Relaxed structures: F-43m InSb(100) on P4/nmm BaHBr(001)

2 cells of InSb(100) on 2 of BaHBr(001), with [001] along [110]; the film is strained by −2.1% and −2.1% in the plane and +2.5% along its normal. The learned potential PET-MAD placed the film on the substrate, for up to three pairs of terminations. DFT then relaxed up to 6 Å on each side of the interface, with the rest of the substrate held and the rest of the film rigid, and the same atoms of each slab alone.

The interface (12 Ba, 12 Br, 12 H, 14 In and 14 Sb atoms), relaxed in r2SCAN+rVV10:
64
Lattice="4.5178 4.5178 0 -4.5178 4.5178 0 0 0 56" pbc="T T F"
Br -2.26 4.52 6.725
Br 2.258 4.52 6.725
Ba 0 2.261 7.899
Ba 0 6.779 7.899
H 0 0 9.31
H 2.254 2.257 9.31
H 0 4.518 9.31
H 2.254 6.775 9.31
Ba -2.264 4.521 10.728
Ba 2.254 4.521 10.728
Br 0 2.259 11.814
Br 0 6.777 11.814
Br -2.259 4.518 14.104
Br 2.259 4.518 14.104
Ba 0 2.259 15.2
Ba 0 6.777 15.2
H 0 0 16.628
H -2.259 2.259 16.628
H 2.259 2.259 16.628
H 0 4.518 16.628
Ba -2.259 4.518 18.056
Ba 2.259 4.518 18.056
Br 0 2.259 19.152
Br 0 6.777 19.152
Br -2.259 4.518 21.442
Br 2.259 4.518 21.442
Ba 0 2.268 22.538
Ba 0 6.767 22.539
H -2.259 2.258 23.948
H 2.258 2.259 23.948
H 0 4.517 23.934
H 0 0 23.96
Ba -2.287 4.517 25.367
Ba 2.286 4.517 25.367
Br -0.001 2.359 26.459
Br -0.001 6.674 26.457
In -0.002 4.513 28.803
Sb -2.692 4.515 29.119
Sb 2.689 4.515 29.12
In -2.261 6.773 30.838
In 2.256 6.774 30.838
Sb -0.003 2.273 32.519
Sb -0.002 6.756 32.52
In -0.003 4.514 34.182
In 4.515 4.514 34.182
Sb -2.262 4.514 35.854
Sb 2.256 4.514 35.854
In 2.256 2.256 37.527
In 2.256 6.773 37.527
Sb -0.003 2.256 39.2
Sb -0.003 6.773 39.2
In -0.003 4.514 40.873
In 4.515 4.514 40.873
Sb -2.262 4.514 42.545
Sb 2.256 4.514 42.545
In 2.256 2.256 44.218
In 2.256 6.773 44.218
Sb -0.019 2.256 45.875
Sb 0.013 6.771 45.875
In -0.001 4.514 47.578
In 4.506 4.516 47.579
In -2.264 2.265 49.309
Sb 2.254 4.096 49.314
Sb -2.264 4.949 49.299

The strained slab of F-43m InSb(100) alone (14 In and 14 Sb atoms), relaxed in r2SCAN+rVV10:
28
Lattice="4.5178 4.5178 0 -4.5178 4.5178 0 0 0 33.6" pbc="T T F"
In 0.001 4.51 6.543
Sb -2.683 4.512 6.679
Sb 2.683 4.513 6.679
In 2.254 2.254 8.438
In 2.254 6.771 8.439
Sb -0.006 2.266 10.127
Sb -0.006 6.761 10.127
In -0.011 4.514 11.786
In 4.507 4.514 11.786
Sb -2.27 4.514 13.459
Sb 2.248 4.514 13.459
In 2.248 2.255 15.131
In 2.248 6.773 15.131
Sb -0.011 2.255 16.804
Sb -0.011 6.773 16.804
In -0.011 4.514 18.477
In 4.507 4.514 18.477
Sb -2.27 4.514 20.149
Sb 2.248 4.514 20.149
In 2.248 2.255 21.822
In 2.248 6.773 21.822
Sb -0.027 2.256 23.479
Sb 0.005 6.771 23.479
In -0.009 4.514 25.182
In 4.498 4.516 25.183
Sb 2.246 4.096 26.918
Sb -2.272 4.949 26.904
In 2.246 6.782 26.914

The interface (12 Ba, 12 Br, 12 H, 14 In and 14 Sb atoms), relaxed in r2SCAN+rVV10:
64
Lattice="4.5178 4.5178 0 -4.5178 4.5178 0 0 0 60.48" pbc="T T F"
Br -2.26 4.52 7.764
Br 2.258 4.52 7.764
Ba 0 2.261 8.937
Ba 0 6.779 8.937
H 0 0 10.348
H 2.254 2.257 10.349
H 0 4.518 10.348
H 2.254 6.775 10.349
Ba -2.264 4.521 11.766
Ba 2.254 4.521 11.766
Br 0 2.259 12.852
Br 0 6.777 12.852
Br -2.259 4.518 15.142
Br 2.259 4.518 15.142
Ba 0 2.259 16.239
Ba 0 6.777 16.239
H 0 0 17.666
H -2.259 2.259 17.666
H 2.259 2.259 17.666
H 0 4.518 17.666
Ba -2.259 4.518 19.094
Ba 2.259 4.518 19.094
Br 0 2.259 20.19
Br 0 6.777 20.19
Br -2.259 4.518 22.481
Br 2.259 4.518 22.481
Ba 0.004 2.258 23.556
Ba 0.009 6.776 23.565
H -2.24 2.268 24.987
H -4.499 4.523 24.994
H 0.001 4.507 24.985
H -2.259 6.768 24.99
Ba -2.244 4.525 26.395
Ba 2.269 4.509 26.391
Br 0.05 6.788 27.394
Br -0.001 2.272 27.583
Sb 2.636 4.579 30.101
In -0.257 5.426 30.165
In -1.279 2.67 31.203
Sb 0.691 7.697 32.184
Sb 1.327 3.275 32.275
In -3.336 5.351 33.923
In 1.148 5.559 33.964
Sb -1.098 5.506 35.624
Sb 3.419 5.506 35.624
In -1.098 3.247 37.296
In -1.098 7.764 37.296
Sb 1.161 3.247 38.969
Sb 1.161 7.764 38.969
In -3.357 5.506 40.642
In 1.161 5.506 40.642
Sb -1.098 5.506 42.314
Sb 3.419 5.506 42.314
In -1.098 3.247 43.987
In -1.098 7.764 43.987
Sb 1.161 3.247 45.66
Sb 1.161 7.764 45.66
In -3.36 5.484 47.325
In 1.156 5.528 47.321
Sb -1.098 5.518 49.02
Sb 3.414 5.526 49.018
In -0.568 3.265 50.606
In 2.86 3.267 50.591
Sb 1.153 3.178 52.732

The strained slab of F-43m InSb(100) alone (14 In and 14 Sb atoms), relaxed in r2SCAN+rVV10:
28
Lattice="4.5178 4.5178 0 -4.5178 4.5178 0 0 0 38.4" pbc="T T F"
Sb 3.425 5.495 7.096
In -1.087 2.677 9.218
In 3.43 3.794 9.216
Sb 1.169 3.241 10.824
Sb 1.171 7.759 10.823
In -3.339 5.5 12.513
In 1.153 5.501 12.512
Sb -1.093 5.499 14.179
Sb 3.425 5.499 14.179
In -1.093 3.24 15.852
In -1.093 7.758 15.852
Sb 1.166 3.24 17.524
Sb 1.166 7.758 17.524
In -3.352 5.499 19.197
In 1.166 5.499 19.197
Sb -1.093 5.499 20.87
Sb 3.425 5.499 20.87
In -1.093 3.24 22.542
In -1.093 7.758 22.542
Sb 1.166 3.24 24.215
Sb 1.166 7.758 24.215
In -3.355 5.478 25.881
In 1.161 5.521 25.877
Sb -1.093 5.511 27.575
Sb 3.419 5.52 27.573
In 2.865 3.261 29.146
In -0.563 3.258 29.162
Sb 1.158 3.172 31.287
